Relaxed structures: Zn2HfO4

In Zn2HfO4, a fraction x of the Zn atoms was replaced by Cd. Every composition used one cell of 7 atoms with 2 of these sites, and the atoms and the lattice relaxed.

Zn2HfO4 (Cmmm), relaxed in r2SCAN:
{"group": "Cmmm", "cell": {"a": 5.726, "b": 8.987, "c": 3.225}, "sites": [["Hf", "2c", 0, 0.5, 0.5], ["O", "4g", 0.2444, 0.5, 0], ["O", "4j", 0, 0.2736, 0.5], ["Zn", "4i", 0, 0.1609, 0]]}

Zn2HfO4 (Cmmm), relaxed in r2SCAN+D3(BJ)-ATM:
{"group": "Cmmm", "cell": {"a": 5.709, "b": 8.976, "c": 3.22}, "sites": [["Hf", "2c", 0, 0.5, 0.5], ["O", "4g", 0.2448, 0.5, 0], ["O", "4j", 0, 0.2736, 0.5], ["Zn", "4i", 0, 0.1609, 0]]}

ZnCdHfO4 (Amm2), unstable to distortion according to a learned potential, relaxed in PBEsol:
{"group": "Amm2", "cell": {"a": 3.253, "b": 5.726, "c": 9.58}, "sites": [["Cd", "2a", 0, 0, 0.838], ["Hf", "2b", 0.5, 0, 0.4982], ["O", "2b", 0.5, 0, 0.2784], ["O", "2b", 0.5, 0, 0.7028], ["O", "4d", 0, 0.2416, 0.5087], ["Zn", "2a", 0, 0, 0.1652]]}

ZnCdHfO4 (Amm2), unstable to distortion according to a learned potential, relaxed in r2SCAN+D3(BJ)-ATM:
{"group": "Amm2", "cell": {"a": 3.253, "b": 5.734, "c": 9.594}, "sites": [["Cd", "2a", 0, 0, 0.8379], ["Hf", "2b", 0.5, 0, 0.4986], ["O", "2b", 0.5, 0, 0.2786], ["O", "2b", 0.5, 0, 0.7025], ["O", "4d", 0, 0.2418, 0.5087], ["Zn", "2a", 0, 0, 0.165]]}

Cd2HfO4 (Cmmm), unstable to distortion according to a learned potential, relaxed in PBEsol:
{"group": "Cmmm", "cell": {"a": 5.736, "b": 10.108, "c": 3.289}, "sites": [["Cd", "4i", 0, 0.1656, 0], ["Hf", "2c", 0, 0.5, 0.5], ["O", "4g", 0.2386, 0.5, 0], ["O", "4j", 0, 0.3, 0.5]]}
